BeMg2CdTe4 (P-42m)

BeMg2CdTe4 was modelled from BeCd3Te4 (P-43m; itself a constructed crystal) by replacing 66.7% of the Cd by Mg in an ordered pattern.

Method
r2SCAN: meta-GGA DFT (our DFT code), gave the structure
HSE06: hybrid DFT (our DFT code), at the r2SCAN geometry
PBEsol: plane-wave DFT (our DFT code), relaxed for itself
SevenNet-l3i5: machine-learned potential, relaxed for itself

Computing times, on virtual CPUs of a shared Intel Xeon server
Method | k-points | One run
r2SCAN (our DFT code) | 4×4×4 | 68 s on 1 CPU
PBEsol (our DFT code) | 4×4×4 | 52 s on 1 CPU
SCAN (GPAW) | 4×4×4 | not given
TASK (VASP) | 4×4×4 | not given
HSE06 (our DFT code) | 3×3×3 | 97 s on 1 CPU
SevenNet-l3i5 | n/a | under 1 s on 1 CPU
One run is the wall time to compute the 8-atom cell from scratch, at fixed geometry with those k-points, plus any analysis of its bands, orbitals and charges, which differs between methods.

Spin-orbit coupling is left out of the properties listed below, though the crystal holds Te.

Structure
The crystal is tetragonal, P-42m (No. 111), with a = 6.281 Å, c = 6.296 Å. Its sites are Be 1a (0, 0, 0); Mg 2f (0, 1/2, 1/2); Cd 1d (1/2, 1/2, 0); Te 4n (0.228, 0.228, 0.234). Mg has 4 Te at 2.79 Å; Be has 4 Te at 2.50 Å; Cd has 4 Te at 2.83 Å.

Stability
At 0 K, r2SCAN finds no imaginary vibration at the zone centre.

Properties
Property | r2SCAN | HSE06 | PBEsol | SevenNet-l3i5
Band gap (eV) | 2.30 | 2.64 | 1.78 | n/a
Formation energy (eV/atom) | −0.750 | n/a | −0.562 | −0.631
Volume per atom (Å³) | 31.04 | n/a | 30.35 | 31.93
Mean static permittivity | 8.6 | n/a | 9.3 | n/a
Bulk modulus (GPa) | n/a | n/a | 42 | 39
Harmonic-mean electron mass (m_e) | 0.186 | n/a | 0.156 | n/a
Harmonic-mean hole mass (m_e) | 0.41 | n/a | 0.35 | n/a
Long-wavelength refractive index | 2.46 | n/a | 2.63 | n/a
Shear modulus (GPa) | n/a | n/a | 16 | 15

In r2SCAN the gap is direct; the valence edge is mainly Te p; the conduction edge is mainly Cd s and Te s.